Relaxed surfaces of ScLaTe2 (R-3m)

Miller indices refer to the conventional cell with roughly a = 4.4 Å, c = 21.6 Å. A slab's termination, or an adsorbate's site, needn't be the most stable one. Unless it was free, the lattice is the bulk crystal's, which may come from another functional.

A (10-14) slab (5 La, 5 Sc and 10 Te atoms), relaxed in r2SCAN:
20
Lattice="4.3297 0 0 0 8.8427 0 0 0 28.2686" pbc="T T F"
Te 0 4.695 7.526
Te 0 8.707 7.809
La 2.165 2.315 8.122
Sc 2.165 6.634 8.215
Sc 0 0.02 10.825
La 0 4.413 10.848
Te 2.165 6.831 11.002
Te 2.165 2.015 11.221
Te 0 0.092 14.029
Sc 2.165 2.12 14.134
La 2.165 6.541 14.134
Te 0 4.148 14.239
Te 2.165 2.225 17.047
Te 2.165 6.251 17.267
Sc 0 4.22 17.444
La 0 8.67 17.42
La 2.165 1.925 20.147
Sc 2.165 6.449 20.053
Te 0 4.375 20.46
Te 0 8.387 20.742
